Relaxed structures from a DFT study of SiH4 adsorbed on Si-terminated tetragonal MoSi2(112) precovered with 7.3 O per nm²

They can include metastable forms and reference structures, such as a clean host or a free molecule. Learned potentials proposed many of the starting structures, and made any amorphous part.

A slab (H4Mo24O9Si61), relaxed in rev-vdW-DF2 with the first 48 atoms held:
98
Lattice="12.8556 0 0 -3.222 9.6417 0 0 0 25" pbc="T T F"
Si 3.178 3.18 6
Si 9.606 3.18 6
Si -0.039 6.394 6
Si 6.389 6.394 6
Si 3.172 9.608 6
Si 9.6 9.608 6
Si 5.609 2.397 6.673
Si 12.036 2.397 6.673
Si 2.392 5.611 6.673
Si 8.82 5.611 6.673
Si -0.825 8.825 6.673
Si 5.603 8.825 6.673
Mo 1.581 1.583 7.321
Mo 8.009 1.583 7.321
Mo 4.793 4.797 7.321
Mo 11.22 4.797 7.321
Mo 1.576 8.011 7.321
Mo 8.004 8.011 7.321
Si 3.982 0.769 7.968
Si 10.41 0.769 7.968
Si 0.765 3.983 7.968
Si 7.193 3.983 7.968
Si 3.977 7.197 7.968
Si 10.404 7.197 7.968
Si 3.196 3.199 8.641
Si 9.624 3.199 8.641
Si -0.02 6.413 8.641
Si 6.407 6.413 8.641
Si 3.191 9.627 8.641
Si 9.619 9.627 8.641
Mo 5.597 2.385 9.289
Mo 12.024 2.385 9.289
Mo 2.38 5.599 9.289
Mo 8.808 5.599 9.289
Mo -0.836 8.813 9.289
Mo 5.591 8.813 9.289
Si 1.57 1.571 9.937
Si 7.997 1.571 9.937
Si 4.781 4.785 9.937
Si 11.209 4.785 9.937
Si 1.564 7.999 9.937
Si 7.992 7.999 9.937
Si 4 0.787 10.609
Si 10.428 0.787 10.609
Si 0.784 4.001 10.609
Si 7.212 4.001 10.609
Si 3.995 7.215 10.609
Si 10.423 7.215 10.609
Mo -0.016 6.384 11.198
Mo 3.181 3.209 11.331
Mo 9.637 3.186 11.282
Mo 6.392 6.427 11.295
Mo 3.179 9.62 11.253
Mo 9.597 9.62 11.29
Si 12.024 2.403 11.829
Si 2.357 5.593 11.875
Si -0.78 8.736 11.898
Si 5.547 8.799 11.921
Si 5.578 2.379 12.047
Si 8.827 5.61 11.953
Si 4.827 4.888 12.54
Si 1.617 8.059 12.538
Si 1.58 1.552 12.576
Si 8.007 1.623 12.57
Si -1.532 4.86 12.575
Si 8.049 7.995 12.576
Mo -2.386 7.208 13.11
Mo 10.409 0.748 13.217
Mo 3.949 0.757 13.154
Mo 0.813 3.969 13.24
Mo 7.222 4.04 13.165
Mo 3.954 7.235 13.237
Si 9.752 3.009 13.759
Si 9.576 9.438 13.91
Si 3.071 2.965 14.078
Si -0.476 2.095 14.28
Si 2.151 5.821 14.326
Si 6.864 6.171 14.287
Si -0.809 8.957 14.442
Si 5.627 8.937 14.47
Si 5.836 0.404 14.612
Si 5.699 2.975 14.731
O 9.019 4.12 14.773
O 5.626 7.225 14.791
O 3.909 8.962 14.774
O 0.534 5.634 14.893
Si 9.511 5.789 14.95
Si -0.936 6.523 15.068
O 4.21 3.572 15.215
O 8.036 6.393 15.474
O 6.206 1.648 15.656
O -0.424 7.968 15.764
O 10.806 5.713 16.04
H -0.579 2 16.622
H 1.711 1.279 16.97
H 9.495 9.317 17.15
Si 0.307 1.071 17.423
H 0.157 1.414 18.864

A slab (H4Mo24O9Si61), relaxed in rev-vdW-DF2 with the first 48 atoms held:
98
Lattice="12.8556 0 0 -3.222 9.6417 0 0 0 25" pbc="T T F"
Si 3.178 3.18 6
Si 9.606 3.18 6
Si -0.039 6.394 6
Si 6.389 6.394 6
Si 3.172 9.608 6
Si 9.6 9.608 6
Si 5.609 2.397 6.673
Si 12.036 2.397 6.673
Si 2.392 5.611 6.673
Si 8.82 5.611 6.673
Si -0.825 8.825 6.673
Si 5.603 8.825 6.673
Mo 1.581 1.583 7.321
Mo 8.009 1.583 7.321
Mo 4.793 4.797 7.321
Mo 11.22 4.797 7.321
Mo 1.576 8.011 7.321
Mo 8.004 8.011 7.321
Si 3.982 0.769 7.968
Si 10.41 0.769 7.968
Si 0.765 3.983 7.968
Si 7.193 3.983 7.968
Si 3.977 7.197 7.968
Si 10.404 7.197 7.968
Si 3.196 3.199 8.641
Si 9.624 3.199 8.641
Si -0.02 6.413 8.641
Si 6.407 6.413 8.641
Si 3.191 9.627 8.641
Si 9.619 9.627 8.641
Mo 5.597 2.385 9.289
Mo 12.024 2.385 9.289
Mo 2.38 5.599 9.289
Mo 8.808 5.599 9.289
Mo -0.836 8.813 9.289
Mo 5.591 8.813 9.289
Si 1.57 1.571 9.937
Si 7.997 1.571 9.937
Si 4.781 4.785 9.937
Si 11.209 4.785 9.937
Si 1.564 7.999 9.937
Si 7.992 7.999 9.937
Si 4 0.787 10.609
Si 10.428 0.787 10.609
Si 0.784 4.001 10.609
Si 7.212 4.001 10.609
Si 3.995 7.215 10.609
Si 10.423 7.215 10.609
Mo -0.016 6.384 11.199
Mo 3.182 3.209 11.33
Mo 9.636 3.186 11.281
Mo 6.392 6.428 11.295
Mo 3.179 9.62 11.253
Mo 9.596 9.62 11.291
Si 12.024 2.403 11.825
Si 2.358 5.593 11.873
Si -0.78 8.736 11.901
Si 5.547 8.8 11.92
Si 5.578 2.378 12.046
Si 8.826 5.61 11.953
Si 4.828 4.888 12.54
Si 1.617 8.06 12.538
Si 1.581 1.552 12.575
Si 8.008 1.624 12.572
Si -1.532 4.859 12.577
Si 8.049 7.996 12.577
Mo -2.387 7.207 13.11
Mo 10.408 0.749 13.218
Mo 3.949 0.758 13.155
Mo 0.814 3.967 13.239
Mo 7.221 4.04 13.164
Mo 3.954 7.235 13.237
Si 9.763 3.015 13.757
Si 9.578 9.439 13.914
Si 3.071 2.967 14.075
Si -0.481 2.097 14.274
Si 2.15 5.823 14.322
Si 6.864 6.171 14.287
Si -0.812 8.961 14.447
Si 5.626 8.937 14.468
Si 5.835 0.403 14.613
Si 5.697 2.973 14.729
O 9.016 4.117 14.772
O 5.627 7.226 14.791
O 3.908 8.961 14.774
O 0.534 5.634 14.889
Si 9.511 5.786 14.949
Si -0.936 6.522 15.066
O 4.208 3.572 15.214
O 8.036 6.391 15.474
O 6.204 1.648 15.657
O -0.423 7.967 15.762
O 10.808 5.707 16.037
H -0.669 2.088 16.576
H 1.713 1.692 16.807
H 0.765 3.897 17.32
Si 0.558 2.427 17.398
H 0.307 1.981 18.797

A slab (H4Mo24O9Si61), relaxed in rev-vdW-DF2 with the first 48 atoms held:
98
Lattice="12.8556 0 0 -3.222 9.6417 0 0 0 25" pbc="T T F"
Si 3.178 3.18 6
Si 9.606 3.18 6
Si -0.039 6.394 6
Si 6.389 6.394 6
Si 3.172 9.608 6
Si 9.6 9.608 6
Si 5.609 2.397 6.673
Si 12.036 2.397 6.673
Si 2.392 5.611 6.673
Si 8.82 5.611 6.673
Si -0.825 8.825 6.673
Si 5.603 8.825 6.673
Mo 1.581 1.583 7.321
Mo 8.009 1.583 7.321
Mo 4.793 4.797 7.321
Mo 11.22 4.797 7.321
Mo 1.576 8.011 7.321
Mo 8.004 8.011 7.321
Si 3.982 0.769 7.968
Si 10.41 0.769 7.968
Si 0.765 3.983 7.968
Si 7.193 3.983 7.968
Si 3.977 7.197 7.968
Si 10.404 7.197 7.968
Si 3.196 3.199 8.641
Si 9.624 3.199 8.641
Si -0.02 6.413 8.641
Si 6.407 6.413 8.641
Si 3.191 9.627 8.641
Si 9.619 9.627 8.641
Mo 5.597 2.385 9.289
Mo 12.024 2.385 9.289
Mo 2.38 5.599 9.289
Mo 8.808 5.599 9.289
Mo -0.836 8.813 9.289
Mo 5.591 8.813 9.289
Si 1.57 1.571 9.937
Si 7.997 1.571 9.937
Si 4.781 4.785 9.937
Si 11.209 4.785 9.937
Si 1.564 7.999 9.937
Si 7.992 7.999 9.937
Si 4 0.787 10.609
Si 10.428 0.787 10.609
Si 0.784 4.001 10.609
Si 7.212 4.001 10.609
Si 3.995 7.215 10.609
Si 10.423 7.215 10.609
Mo -0.016 6.384 11.198
Mo 3.181 3.209 11.331
Mo 9.637 3.186 11.282
Mo 6.392 6.427 11.295
Mo 3.179 9.62 11.253
Mo 9.597 9.62 11.29
Si 12.024 2.403 11.829
Si 2.357 5.594 11.875
Si -0.78 8.736 11.898
Si 5.547 8.799 11.921
Si 5.578 2.378 12.047
Si 8.827 5.61 11.953
Si 4.827 4.888 12.54
Si 1.616 8.059 12.538
Si 1.581 1.552 12.575
Si 8.008 1.623 12.57
Si -1.532 4.86 12.576
Si 8.049 7.995 12.577
Mo -2.386 7.208 13.11
Mo 10.409 0.748 13.217
Mo 3.948 0.757 13.154
Mo 0.813 3.969 13.24
Mo 7.222 4.04 13.164
Mo 3.953 7.235 13.237
Si 9.755 3.011 13.758
Si 9.576 9.438 13.91
Si 3.07 2.966 14.078
Si -0.476 2.096 14.282
Si 2.151 5.821 14.326
Si 6.863 6.171 14.286
Si -0.81 8.956 14.442
Si 5.627 8.936 14.469
Si 5.836 0.404 14.612
Si 5.699 2.975 14.73
O 9.018 4.119 14.772
O 5.626 7.224 14.792
O 3.908 8.962 14.774
O 0.535 5.634 14.892
Si 9.511 5.788 14.949
Si -0.935 6.522 15.068
O 4.21 3.573 15.214
O 8.035 6.393 15.473
O 6.206 1.648 15.656
O -0.424 7.968 15.764
O 10.806 5.713 16.039
H -0.589 2.006 16.59
H 1.682 1.262 17
H 9.443 9.322 17.145
Si 0.265 1.072 17.422
H 0.079 1.428 18.855

A slab (H4Mo24O9Si61), relaxed in rev-vdW-DF2 with the first 48 atoms held:
98
Lattice="12.8556 0 0 -3.222 9.6417 0 0 0 25" pbc="T T F"
Si 3.178 3.18 6
Si 9.606 3.18 6
Si -0.039 6.394 6
Si 6.389 6.394 6
Si 3.172 9.608 6
Si 9.6 9.608 6
Si 5.609 2.397 6.673
Si 12.036 2.397 6.673
Si 2.392 5.611 6.673
Si 8.82 5.611 6.673
Si -0.825 8.825 6.673
Si 5.603 8.825 6.673
Mo 1.581 1.583 7.321
Mo 8.009 1.583 7.321
Mo 4.793 4.797 7.321
Mo 11.22 4.797 7.321
Mo 1.576 8.011 7.321
Mo 8.004 8.011 7.321
Si 3.982 0.769 7.968
Si 10.41 0.769 7.968
Si 0.765 3.983 7.968
Si 7.193 3.983 7.968
Si 3.977 7.197 7.968
Si 10.404 7.197 7.968
Si 3.196 3.199 8.641
Si 9.624 3.199 8.641
Si -0.02 6.413 8.641
Si 6.407 6.413 8.641
Si 3.191 9.627 8.641
Si 9.619 9.627 8.641
Mo 5.597 2.385 9.289
Mo 12.024 2.385 9.289
Mo 2.38 5.599 9.289
Mo 8.808 5.599 9.289
Mo -0.836 8.813 9.289
Mo 5.591 8.813 9.289
Si 1.57 1.571 9.937
Si 7.997 1.571 9.937
Si 4.781 4.785 9.937
Si 11.209 4.785 9.937
Si 1.564 7.999 9.937
Si 7.992 7.999 9.937
Si 4 0.787 10.609
Si 10.428 0.787 10.609
Si 0.784 4.001 10.609
Si 7.212 4.001 10.609
Si 3.995 7.215 10.609
Si 10.423 7.215 10.609
Mo -0.02 6.387 11.187
Mo 3.183 9.622 11.25
Mo 3.182 3.203 11.344
Mo 9.64 3.191 11.275
Mo 6.386 6.416 11.309
Mo 9.602 9.631 11.302
Si 12.031 2.415 11.815
Si 2.328 5.609 11.933
Si 8.836 5.63 11.935
Si -0.782 8.749 11.881
Si 5.541 8.789 11.925
Si 5.634 2.363 11.997
Si 1.625 8.05 12.513
Si 1.591 1.601 12.642
Si 8.026 1.618 12.572
Si -1.547 4.872 12.556
Si 4.808 4.857 12.621
Si 8.046 8.001 12.588
Mo 3.957 0.749 13.145
Mo 7.286 4.045 13.145
Mo -2.376 7.224 13.114
Mo 10.399 0.743 13.21
Mo 0.735 3.998 13.222
Mo 3.931 7.218 13.252
Si 9.77 3.006 13.749
Si 9.571 9.458 13.912
Si 3.517 3.053 13.989
Si -0.538 2.097 14.276
Si 6.884 6.178 14.274
Si -0.78 8.921 14.417
Si 5.608 8.906 14.44
Si 2.215 5.713 14.472
Si 5.827 0.381 14.63
Si 5.747 3.005 14.669
O 2.351 4.001 14.832
O 9.045 4.127 14.757
O 5.635 7.21 14.814
O 3.896 8.941 14.793
O 0.53 5.63 14.877
Si 9.53 5.795 14.943
Si -0.917 6.523 15.062
O 8.053 6.391 15.47
O 6.23 1.659 15.614
O -0.395 7.965 15.762
O 10.823 5.718 16.036
H -0.501 2.174 16.413
H 1.756 1.427 16.923
H 9.472 9.558 17.232
Si 0.336 1.314 17.354
H 0.142 1.852 18.729

A slab (H4Mo24O9Si61), relaxed in rev-vdW-DF2 with the first 48 atoms held:
98
Lattice="12.8556 0 0 -3.222 9.6417 0 0 0 25" pbc="T T F"
Si 3.178 3.18 6
Si 9.606 3.18 6
Si -0.039 6.394 6
Si 6.389 6.394 6
Si 3.172 9.608 6
Si 9.6 9.608 6
Si 5.609 2.397 6.673
Si 12.036 2.397 6.673
Si 2.392 5.611 6.673
Si 8.82 5.611 6.673
Si -0.825 8.825 6.673
Si 5.603 8.825 6.673
Mo 1.581 1.583 7.321
Mo 8.009 1.583 7.321
Mo 4.793 4.797 7.321
Mo 11.22 4.797 7.321
Mo 1.576 8.011 7.321
Mo 8.004 8.011 7.321
Si 3.982 0.769 7.968
Si 10.41 0.769 7.968
Si 0.765 3.983 7.968
Si 7.193 3.983 7.968
Si 3.977 7.197 7.968
Si 10.404 7.197 7.968
Si 3.196 3.199 8.641
Si 9.624 3.199 8.641
Si -0.02 6.413 8.641
Si 6.407 6.413 8.641
Si 3.191 9.627 8.641
Si 9.619 9.627 8.641
Mo 5.597 2.385 9.289
Mo 12.024 2.385 9.289
Mo 2.38 5.599 9.289
Mo 8.808 5.599 9.289
Mo -0.836 8.813 9.289
Mo 5.591 8.813 9.289
Si 1.57 1.571 9.937
Si 7.997 1.571 9.937
Si 4.781 4.785 9.937
Si 11.209 4.785 9.937
Si 1.564 7.999 9.937
Si 7.992 7.999 9.937
Si 4 0.787 10.609
Si 10.428 0.787 10.609
Si 0.784 4.001 10.609
Si 7.212 4.001 10.609
Si 3.995 7.215 10.609
Si 10.423 7.215 10.609
Mo -0.021 6.39 11.183
Mo 3.201 3.199 11.339
Mo 9.636 3.186 11.286
Mo 6.386 6.422 11.288
Mo 3.179 9.623 11.264
Mo 9.595 9.637 11.29
Si -0.801 2.416 11.816
Si 2.344 5.618 11.914
Si 8.834 5.629 11.925
Si -0.795 8.741 11.946
Si 5.545 8.796 11.916
Si 5.628 2.363 12.006
Si 1.628 8.034 12.507
Si 1.593 1.635 12.648
Si 8.023 1.655 12.603
Si -1.545 4.867 12.572
Si 4.824 4.86 12.613
Si 8.04 8.002 12.609
Mo 7.27 4.074 13.148
Mo -2.402 7.199 13.101
Mo 3.936 0.71 13.172
Mo 10.364 0.739 13.213
Mo 0.779 4.016 13.171
Mo 3.944 7.215 13.248
Si 12.694 0.162 13.805
Si 9.855 3.075 13.796
Si 3.525 3.016 13.991
Si -0.763 2.425 14.33
Si 6.922 6.209 14.301
Si 2.276 5.702 14.445
Si 5.592 8.909 14.435
Si 5.857 0.393 14.597
Si -0.661 8.796 14.62
Si 5.754 3.024 14.675
O 2.369 3.994 14.813
O 9 4.126 14.796
O 5.653 7.223 14.822
O -2.43 8.826 14.798
O 3.894 8.928 14.81
O 0.599 5.657 14.896
Si -0.871 6.479 14.924
Si 9.522 5.781 14.957
O 8.076 6.416 15.521
O 6.252 1.666 15.592
O 10.87 5.79 16.007
H 12.024 2.461 16.358
H 1.424 1.694 16.862
Si 0.294 2.499 17.397
H 0.663 3.925 17.582
H -0.267 1.896 18.636

A slab (Mo24O9Si60), relaxed in rev-vdW-DF2 with the first 48 atoms held:
93
Lattice="12.8556 0 0 -3.222 9.6417 0 0 0 25" pbc="T T F"
Si 3.178 3.18 6
Si 9.606 3.18 6
Si -0.039 6.394 6
Si 6.389 6.394 6
Si 3.172 9.608 6
Si 9.6 9.608 6
Si 5.609 2.397 6.673
Si 12.036 2.397 6.673
Si 2.392 5.611 6.673
Si 8.82 5.611 6.673
Si -0.825 8.825 6.673
Si 5.603 8.825 6.673
Mo 1.581 1.583 7.321
Mo 8.009 1.583 7.321
Mo 4.793 4.797 7.321
Mo 11.22 4.797 7.321
Mo 1.576 8.011 7.321
Mo 8.004 8.011 7.321
Si 3.982 0.769 7.968
Si 10.41 0.769 7.968
Si 0.765 3.983 7.968
Si 7.193 3.983 7.968
Si 3.977 7.197 7.968
Si 10.404 7.197 7.968
Si 3.196 3.199 8.641
Si 9.624 3.199 8.641
Si -0.02 6.413 8.641
Si 6.407 6.413 8.641
Si 3.191 9.627 8.641
Si 9.619 9.627 8.641
Mo 5.597 2.385 9.289
Mo 12.024 2.385 9.289
Mo 2.38 5.599 9.289
Mo 8.808 5.599 9.289
Mo -0.836 8.813 9.289
Mo 5.591 8.813 9.289
Si 1.57 1.571 9.937
Si 7.997 1.571 9.937
Si 4.781 4.785 9.937
Si 11.209 4.785 9.937
Si 1.564 7.999 9.937
Si 7.992 7.999 9.937
Si 4 0.787 10.609
Si 10.428 0.787 10.609
Si 0.784 4.001 10.609
Si 7.212 4.001 10.609
Si 3.995 7.215 10.609
Si 10.423 7.215 10.609
Mo -0.016 6.383 11.198
Mo 3.179 3.209 11.333
Mo 9.637 3.185 11.281
Mo 6.391 6.427 11.294
Mo 3.179 9.62 11.252
Mo 9.595 9.621 11.29
Si 12.024 2.405 11.834
Si 2.357 5.594 11.875
Si -0.781 8.737 11.901
Si 5.547 8.8 11.92
Si 5.578 2.378 12.049
Si 8.828 5.61 11.953
Si 4.828 4.889 12.538
Si 1.617 8.06 12.538
Si 1.579 1.55 12.579
Si 8.009 1.623 12.569
Si -1.532 4.861 12.577
Si 8.048 7.996 12.573
Mo -2.387 7.209 13.108
Mo 10.41 0.748 13.218
Mo 3.949 0.757 13.153
Mo 0.815 3.976 13.245
Mo 7.223 4.04 13.163
Mo 3.955 7.236 13.237
Si 9.757 3.01 13.758
Si 9.573 9.429 13.921
Si 3.075 2.968 14.072
Si -0.464 2.09 14.277
Si 2.156 5.826 14.331
Si 6.862 6.17 14.286
Si -0.812 8.962 14.446
Si 5.626 8.938 14.471
Si 5.834 0.405 14.614
Si 5.704 2.98 14.733
O 9.019 4.12 14.769
O 5.626 7.226 14.789
O 3.908 8.964 14.772
O 0.536 5.639 14.883
Si 9.511 5.788 14.949
Si -0.935 6.524 15.066
O 4.213 3.577 15.207
O 8.035 6.393 15.469
O 6.206 1.651 15.655
O -0.419 7.968 15.758
O 10.806 5.715 16.035
